Relaxed structures from a DFT study of O on As's site at the As core of the 90° Shockley partial in GaAs (F-43m)

They can include metastable forms and reference structures, such as a clean host or a free molecule. Learned potentials proposed many of the starting structures, and made any amorphous part.

The defect in the dipole's cell (As287Ga288O, charge +1), relaxed in r2SCAN:
576
Lattice="19.6274 -19.6999 0.0151 21.968 19.6999 -0.0305 0 0 16.0337" pbc="T T T"
As 20.429 -16.828 0.018
Ga 22.724 -15.999 0.014
As 15.675 -13.54 0.019
As 22.624 -13.541 0.01
Ga 18.002 -12.712 0.013
As 10.986 -10.259 0.019
As 17.967 -10.255 0.01
Ga 20.29 -9.437 0.006
As 20.325 -6.979 0.006
As 27.203 -6.985 0
Ga 22.643 -6.155 0.001
Ga 29.505 -6.19 0.022
Ga 8.597 -6.12 0.015
Ga 15.705 -6.146 0
As 36.228 -3.782 0.007
As 8.505 -3.664 0.017
As 22.766 -3.694 -0.001
As 29.564 -3.727 0.016
Ga 3.812 -2.868 0.016
Ga 18.192 -2.871 -0.001
Ga 25.085 -2.867 -0.007
As 18.535 -0.426 -0.003
Ga 1.108 0.413 0.029
As 21.148 2.869 -0.011
Ga 37.781 3.712 0.006
Ga 16.641 3.752 -0.004
As 16.707 6.188 0.003
As 23.58 6.16 -0.014
Ga 18.999 6.993 -0.007
Ga 25.904 6.98 -0.01
Ga 32.948 6.959 -0.003
As 12.13 9.415 -0.013
As 19.019 9.439 0.001
As 25.946 9.437 -0.012
Ga 14.424 10.212 0.026
Ga 21.315 10.265 -0.011
Ga 28.273 10.254 0.002
As 21.279 12.719 -0.008
As 28.249 12.717 -0.011
Ga 16.685 13.472 -0.004
Ga 23.581 13.543 -0.014
As 23.474 15.997 -0.018
Ga 18.858 16.791 -0.005
As 3.448 -0.418 0.081
Ga 7.91 0.395 0.059
As 35.48 2.799 0.085
As 14.4 12.656 0.073
Ga 31.875 -3 0.222
Ga 13.889 0.617 0.268
As 32.45 -0.609 0.768
Ga 11.644 0.608 1.302
As 34.742 -0.616 1.786
Ga 12.182 -6.056 1.941
As 12.243 -3.573 1.851
As 28.799 -0.472 1.946
Ga 24.329 0.426 1.924
As 10.969 2.929 1.895
As 24.689 2.868 1.95
Ga 27.092 3.658 1.93
Ga 8.703 7.009 1.945
As 16.989 -16.821 2.035
Ga 19.294 -15.986 2.027
As 19.169 -13.535 2.016
As 26.045 -13.508 1.99
Ga 14.478 -12.744 2.027
Ga 21.477 -12.717 2.012
As 14.471 -10.264 2.012
As 21.44 -10.262 2.008
As 28.305 -10.258 1.989
Ga 30.612 -9.507 2.002
Ga 9.819 -9.398 2.023
Ga 16.806 -9.434 2.018
Ga 23.742 -9.436 2.007
As 30.602 -7.076 2.01
As 16.843 -6.967 2.019
As 23.769 -6.983 2.005
As 9.831 -6.906 2.012
Ga 19.18 -6.154 2.012
Ga 26.073 -6.177 2.002
As 5.027 -3.674 2.026
As 19.309 -3.693 2.015
As 26.168 -3.718 1.998
Ga 35.108 -3.037 2.034
Ga 21.645 -2.859 1.999
Ga 28.469 -2.929 2.019
Ga 14.687 -2.812 1.977
As 21.976 -0.41 1.979
Ga 17.502 0.41 2.028
Ga 39.283 0.428 1.994
As 4.237 2.869 2.004
As 17.719 2.869 2
Ga 20.021 3.698 1.994
Ga 6.492 3.75 1.962
Ga 13.211 3.82 1.967
As 27.106 6.123 1.964
As 34.111 6.068 1.998
As 13.267 6.24 2
As 20.125 6.154 1.996
Ga 29.467 6.869 1.978
Ga 15.569 6.988 2.007
Ga 22.43 6.988 1.989
As 15.575 9.426 2.025
As 22.468 9.445 1.994
As 29.481 9.38 1.976
Ga 17.865 10.244 2.006
Ga 24.781 10.272 1.989
As 17.828 12.692 2.011
As 24.76 12.731 1.992
Ga 20.115 13.521 2
Ga 27.08 13.565 1.994
As 20.008 15.973 1.997
Ga 22.288 16.814 1.987
As 21.965 19.27 1.997
Ga 32.884 -6.294 2.119
Ga 7.347 -2.794 2.063
As 15.212 -0.401 2.058
Ga 4.65 0.421 2.068
As 31.779 2.728 2.148
Ga 34.203 3.568 2.074
As 7.033 -0.341 2.204
As 32.849 -3.857 2.251
Ga 31.046 0.369 2.504
As 11.756 -0.363 3.631
Ga 11.195 -2.753 3.911
As 38.083 -0.433 3.935
Ga 27.646 0.4 3.894
Ga 35.707 0.414 3.917
Ga 9.857 3.799 3.925
As 9.844 6.231 3.942
As 20.44 -16.826 4.032
Ga 22.734 -15.997 4.028
As 15.684 -13.541 4.025
As 22.618 -13.547 4.017
Ga 18.008 -12.716 4.021
Ga 24.91 -12.725 4.009
As 10.986 -10.262 4.023
As 17.976 -10.259 4.016
As 24.864 -10.278 4.009
Ga 27.159 -9.482 3.999
Ga 13.31 -9.385 4.005
Ga 20.295 -9.441 4.013
As 20.33 -6.984 4.01
As 27.157 -7.047 4.007
As 13.328 -6.898 3.983
Ga 29.464 -6.335 4.015
Ga 22.642 -6.156 4.007
Ga 15.686 -6.108 4.02
Ga 8.675 -6.005 4.021
As 29.458 -3.918 4.007
As 22.761 -3.7 4.001
As 15.782 -3.643 4.029
As 8.702 -3.498 4.029
Ga 3.787 -2.879 4.019
Ga 25.073 -2.878 3.997
Ga 18.165 -2.848 4.015
As 3.447 -0.425 4.022
As 25.348 -0.423 3.966
Ga 1.132 0.419 4.006
Ga 14.054 0.395 4.044
Ga 20.876 0.421 4.015
As 28.161 2.824 3.996
As 14.284 2.87 3.954
As 21.173 2.872 3.985
As 7.572 2.995 3.993
Ga 16.578 3.685 3.995
Ga 23.512 3.701 3.96
Ga 37.775 3.704 4.006
As 16.676 6.142 4.008
As 30.608 6.093 4.043
As 23.601 6.162 3.979
Ga 32.953 6.948 4.003
Ga 12.133 7.017 4.003
Ga 18.973 6.963 3.997
Ga 25.931 6.982 3.97
As 12.125 9.446 4.01
As 19.005 9.416 4.004
As 25.972 9.45 3.98
Ga 14.432 10.2 4.039
Ga 21.302 10.251 3.998
Ga 28.309 10.275 3.975
As 21.27 12.705 4.002
As 28.313 12.766 3.982
Ga 16.686 13.48 4.028
Ga 23.57 13.532 3.992
As 23.458 15.985 3.992
Ga 18.854 16.814 3.995
As 36.238 -3.77 4.053
As 18.527 -0.405 4.071
As 35.444 2.857 4.056
Ga 30.566 3.618 4.093
As 14.416 12.632 4.084
Ga 31.667 -3.05 4.264
Ga 8.07 0.605 4.29
As 31.15 -0.65 4.809
Ga 10.31 0.597 5.328
As 28.839 -0.625 5.765
Ga 39.257 0.418 5.947
As 10.941 2.921 5.906
As 16.965 -16.827 6.044
Ga 19.278 -15.998 6.037
As 19.163 -13.543 6.029
As 26.042 -13.507 6.028
Ga 14.516 -12.696 6.025
Ga 21.472 -12.725 6.025
As 21.432 -10.27 6.021
As 28.306 -10.261 6.003
As 14.489 -10.232 6.007
Ga 30.607 -9.484 6.032
Ga 9.819 -9.388 6.021
Ga 16.823 -9.422 6.017
Ga 23.734 -9.447 6.012
As 30.602 -7.052 6.043
As 16.858 -6.964 6.01
As 23.754 -6.997 6.014
As 9.831 -6.901 6.024
Ga 19.192 -6.152 6.013
Ga 26.058 -6.208 6.012
Ga 12.179 -6.051 6.006
As 26.124 -3.76 6.011
As 5.003 -3.704 6.011
As 19.319 -3.697 6.008
As 12.232 -3.565 6.005
Ga 28.419 -3.031 5.991
Ga 21.654 -2.866 6.007
Ga 35.08 -2.946 6.038
Ga 7.31 -2.814 6.014
As 34.776 -0.481 5.957
As 21.989 -0.418 6.012
Ga 24.305 0.436 5.988
As 4.229 2.873 6.023
As 17.698 2.866 6.002
As 24.62 2.882 5.987
Ga 13.232 3.713 5.969
Ga 20.015 3.689 5.983
Ga 26.968 3.705 5.961
Ga 6.496 3.752 6.024
As 20.119 6.148 5.997
As 13.254 6.164 5.991
As 27.073 6.162 5.987
As 34.16 6.158 6.012
Ga 8.707 6.998 5.965
Ga 15.549 6.962 6.016
Ga 22.428 6.977 5.981
Ga 29.412 6.98 6.007
As 15.568 9.407 6.041
As 22.466 9.434 5.995
As 29.458 9.451 6.001
Ga 17.864 10.22 6.012
Ga 24.779 10.258 5.983
As 17.837 12.666 6.018
As 24.751 12.715 5.991
Ga 20.115 13.527 6.006
Ga 27.068 13.542 5.98
As 20.008 15.985 6.001
Ga 22.29 16.823 5.996
As 21.979 19.283 5.976
Ga 32.896 -6.288 6.104
Ga 14.644 -2.78 6.055
As 6.752 -0.405 6.098
Ga 4.471 0.41 6.061
Ga 17.325 0.42 6.066
As 31.915 2.822 6.119
Ga 34.241 3.7 6.072
As 32.866 -3.851 6.196
As 14.933 -0.33 6.195
Ga 32.552 0.445 6.486
As 10.201 -0.389 7.638
Ga 10.819 -2.776 7.913
As 25.505 -0.423 7.933
Ga 27.891 0.418 7.889
Ga 35.931 0.391 7.91
As 28.17 2.86 7.946
Ga 9.874 3.769 7.926
As 20.42 -16.829 8.049
Ga 22.717 -16 8.039
As 15.682 -13.532 8.033
As 22.621 -13.542 8.03
Ga 18.005 -12.71 8.034
Ga 24.905 -12.682 8.02
As 17.972 -10.251 8.028
As 10.982 -10.245 8.032
As 24.878 -10.238 8.019
Ga 13.32 -9.412 8.013
Ga 20.293 -9.436 8.025
Ga 27.182 -9.439 8.007
As 20.326 -6.977 8.024
As 27.201 -6.989 8.018
As 13.357 -6.942 7.99
Ga 22.643 -6.155 8.02
Ga 29.504 -6.199 8.038
Ga 8.6 -6.116 8.03
Ga 15.707 -6.139 8.017
As 36.23 -3.795 8.021
As 8.507 -3.661 8.035
As 15.833 -3.684 8.011
As 22.764 -3.694 8.017
As 29.564 -3.739 8.033
Ga 3.812 -2.871 8.031
Ga 18.191 -2.869 8.015
Ga 25.083 -2.868 8.01
As 18.532 -0.424 8.013
As 38.225 -0.438 7.981
Ga 20.849 0.42 7.991
As 7.63 2.877 8.002
As 21.129 2.87 7.997
As 14.363 3 8.005
Ga 30.566 3.633 8.035
Ga 23.448 3.714 7.975
Ga 37.755 3.711 8.028
Ga 16.645 3.752 8.011
As 30.595 6.117 8.008
As 9.84 6.205 7.963
As 16.709 6.188 8.018
As 23.569 6.166 7.994
Ga 12.136 6.981 7.994
Ga 19.002 6.992 8.008
Ga 25.889 6.991 7.98
Ga 32.935 6.974 8.001
As 12.13 9.415 8.008
As 19.021 9.439 8.019
As 25.939 9.447 7.996
Ga 14.424 10.212 8.048
Ga 21.317 10.264 8.004
Ga 28.26 10.28 7.993
As 21.28 12.718 8.009
As 28.246 12.736 7.999
Ga 16.686 13.464 8.016
Ga 23.583 13.541 8.001
As 23.473 15.996 8
Ga 18.851 16.797 8.009
As 3.447 -0.42 8.1
Ga 1.104 0.412 8.05
Ga 7.911 0.395 8.077
As 35.437 2.828 8.059
As 14.399 12.655 8.099
Ga 31.871 -3.003 8.257
Ga 13.891 0.617 8.285
As 32.429 -0.605 8.781
Ga 11.646 0.608 9.32
As 34.725 -0.615 9.784
As 12.244 -3.571 9.87
Ga 24.314 0.419 9.935
As 10.972 2.93 9.912
Ga 26.929 3.695 9.926
As 19.163 -13.539 10.038
As 26.047 -13.506 10.008
Ga 14.48 -12.738 10.035
Ga 21.474 -12.719 10.033
As 14.467 -10.261 10.027
As 21.439 -10.264 10.027
As 28.307 -10.254 10.007
Ga 30.614 -9.5 10.023
Ga 9.822 -9.389 10.041
Ga 16.805 -9.434 10.033
Ga 23.742 -9.436 10.026
As 30.606 -7.066 10.031
As 16.841 -6.967 10.037
As 23.771 -6.983 10.024
As 9.832 -6.9 10.033
Ga 19.179 -6.155 10.029
Ga 26.075 -6.175 10.019
Ga 12.183 -6.053 9.961
As 5.027 -3.672 10.045
As 19.305 -3.694 10.032
As 26.168 -3.716 10.016
Ga 35.107 -3.035 10.039
Ga 21.64 -2.862 10.016
Ga 28.471 -2.933 10.031
Ga 14.687 -2.811 9.996
As 28.797 -0.475 9.958
As 21.964 -0.412 9.994
Ga 17.501 0.41 10.046
Ga 39.264 0.429 10.007
As 4.239 2.869 10.022
As 17.718 2.868 10.018
As 24.592 2.872 9.974
Ga 20.019 3.699 10.014
Ga 6.494 3.752 9.98
Ga 13.215 3.82 9.984
As 34.101 6.088 9.999
As 13.27 6.239 10.017
As 20.124 6.154 10.014
As 27.06 6.158 9.98
Ga 8.704 7.012 9.964
Ga 15.573 6.986 10.025
Ga 22.428 6.989 10.006
Ga 29.388 7.007 9.968
As 15.579 9.423 10.044
As 22.469 9.445 10.011
As 29.451 9.471 10.002
Ga 17.867 10.245 10.026
Ga 24.781 10.274 10.006
As 17.828 12.694 10.034
As 24.76 12.732 10.009
Ga 20.115 13.523 10.016
Ga 27.078 13.568 10.014
As 20.002 15.977 10.013
Ga 22.283 16.815 10.004
As 21.952 19.272 10.014
As 16.945 -16.822 10.068
Ga 19.265 -15.99 10.055
Ga 32.886 -6.281 10.147
Ga 7.348 -2.794 10.082
As 15.212 -0.401 10.076
Ga 4.65 0.42 10.086
As 31.698 2.776 10.118
Ga 34.171 3.607 10.064
As 7.033 -0.341 10.222
As 32.849 -3.839 10.292
Ga 31.017 0.411 10.514
As 11.757 -0.363 11.649
Ga 30.213 3.86 11.651
Ga 11.195 -2.752 11.93
Ga 27.631 0.37 11.898
Ga 35.681 0.412 11.92
Ga 9.86 3.8 11.941
As 20.439 -16.826 12.044
Ga 22.734 -15.995 12.043
As 15.657 -13.563 12.039
As 22.622 -13.543 12.035
Ga 17.991 -12.73 12.041
Ga 24.915 -12.717 12.026
As 10.979 -10.277 12.046
As 17.964 -10.272 12.033
As 24.874 -10.267 12.026
Ga 27.171 -9.461 12.016
Ga 13.304 -9.399 12.027
Ga 20.287 -9.449 12.031
As 20.325 -6.991 12.028
As 27.178 -7.019 12.024
As 13.324 -6.909 12.002
Ga 29.489 -6.291 12.035
Ga 22.638 -6.16 12.025
Ga 15.681 -6.116 12.039
Ga 8.675 -6.003 12.044
As 29.499 -3.855 12.029
As 22.756 -3.703 12.018
As 15.779 -3.649 12.048
As 8.702 -3.497 12.049
Ga 3.786 -2.88 12.037
Ga 18.161 -2.853 12.034
Ga 25.068 -2.882 12.013
As 3.444 -0.425 12.038
As 25.33 -0.425 11.981
As 38.066 -0.43 11.951
Ga 1.128 0.418 12.019
Ga 20.871 0.418 12.037
As 28.025 2.835 11.981
As 14.286 2.869 11.972
As 21.157 2.871 12.016
As 7.576 2.996 12.008
Ga 16.58 3.684 12.016
Ga 23.486 3.706 12.008
Ga 37.692 3.682 12.043
As 16.679 6.14 12.027
As 9.847 6.233 11.959
As 23.59 6.166 12.007
As 30.557 6.206 12.028
Ga 32.957 6.929 12.016
Ga 12.136 7.018 12.019
Ga 18.976 6.962 12.018
Ga 25.913 6.995 12
As 12.128 9.448 12.028
As 19.008 9.415 12.023
As 25.965 9.46 12.008
Ga 21.304 10.251 12.017
Ga 28.294 10.299 12.022
As 21.27 12.705 12.018
As 28.307 12.782 12.014
Ga 16.685 13.495 12.048
Ga 23.571 13.532 12.012
As 23.456 15.985 12.008
Ga 18.848 16.817 12.011
As 36.227 -3.749 12.075
As 18.524 -0.408 12.09
Ga 14.056 0.395 12.063
As 35.305 2.834 12.105
Ga 14.436 10.198 12.056
As 14.421 12.632 12.101
Ga 31.699 -2.94 12.312
Ga 8.072 0.606 12.307
As 31.174 -0.451 12.909
Ga 10.311 0.597 13.345
As 28.84 -0.584 13.792
As 10.941 2.921 13.923
As 16.955 -16.832 14.049
Ga 19.273 -15.999 14.044
As 19.16 -13.545 14.044
As 26.045 -13.504 14.043
Ga 14.462 -12.782 14.042
Ga 21.472 -12.725 14.04
As 14.456 -10.293 14.025
As 21.433 -10.269 14.036
As 28.31 -10.255 14.019
Ga 16.797 -9.456 14.034
Ga 30.609 -9.477 14.047
Ga 9.82 -9.398 14.048
Ga 23.736 -9.443 14.027
As 16.843 -6.989 14.027
As 23.76 -6.992 14.029
As 9.829 -6.909 14.044
Ga 19.18 -6.166 14.03
Ga 26.065 -6.196 14.028
Ga 12.178 -6.057 14.025
As 5.002 -3.703 14.033
As 19.313 -3.707 14.025
As 26.135 -3.747 14.026
As 12.23 -3.57 14.022
Ga 28.43 -3.001 14.007
Ga 21.649 -2.871 14.025
Ga 7.308 -2.814 14.031
As 21.987 -0.421 14.031
As 34.751 -0.423 13.991
Ga 24.304 0.433 14.016
Ga 39.253 0.414 13.959
As 4.234 2.875 14.035
As 17.697 2.865 14.026
As 24.633 2.878 14.019
Ga 13.232 3.713 13.986
Ga 20.013 3.687 14.017
Ga 26.986 3.709 14.034
Ga 6.5 3.755 14.037
As 34.071 6.023 14.042
As 20.12 6.147 14.021
As 13.255 6.164 14.007
As 27.067 6.162 14.015
Ga 8.709 7.003 13.98
Ga 15.551 6.961 14.032
Ga 22.428 6.978 14.014
As 22.465 9.434 14.018
As 29.46 9.438 14.034
Ga 17.864 10.224 14.028
Ga 24.777 10.258 14.015
As 17.837 12.671 14.034
As 24.75 12.715 14.014
Ga 20.116 13.527 14.021
Ga 27.066 13.543 14.012
As 20.007 15.985 14.015
Ga 22.289 16.823 14.012
As 21.977 19.283 13.989
As 30.604 -7.042 14.06
Ga 32.897 -6.282 14.111
Ga 35.073 -2.908 14.068
Ga 14.642 -2.784 14.073
As 6.752 -0.404 14.113
Ga 4.472 0.411 14.075
Ga 17.325 0.418 14.086
Ga 29.402 6.961 14.07
As 15.571 9.405 14.056
As 32.873 -3.838 14.209
As 14.932 -0.333 14.213
Ga 34.069 3.518 14.239
Ga 32.59 0.678 14.645
O 32.34 2.611 14.723
As 10.2 -0.391 15.654
Ga 10.817 -2.778 15.929
Ga 27.892 0.423 15.911
Ga 35.961 0.37 15.946
As 28.345 2.832 15.914
Ga 9.873 3.77 15.942
Ga 24.907 -12.68 16.035
As 24.88 -10.236 16.034
Ga 13.32 -9.426 16.031
Ga 27.184 -9.436 16.023
As 13.357 -6.953 16.005
As 15.833 -3.689 16.027
As 25.509 -0.424 15.955
As 38.249 -0.446 16.003
Ga 20.854 0.42 16.014
As 7.63 2.877 16.018
As 14.36 3 16.023
Ga 30.908 3.444 15.969
Ga 23.479 3.705 16.018
As 30.673 5.984 15.977
As 9.84 6.205 15.978
Ga 12.136 6.981 16.008
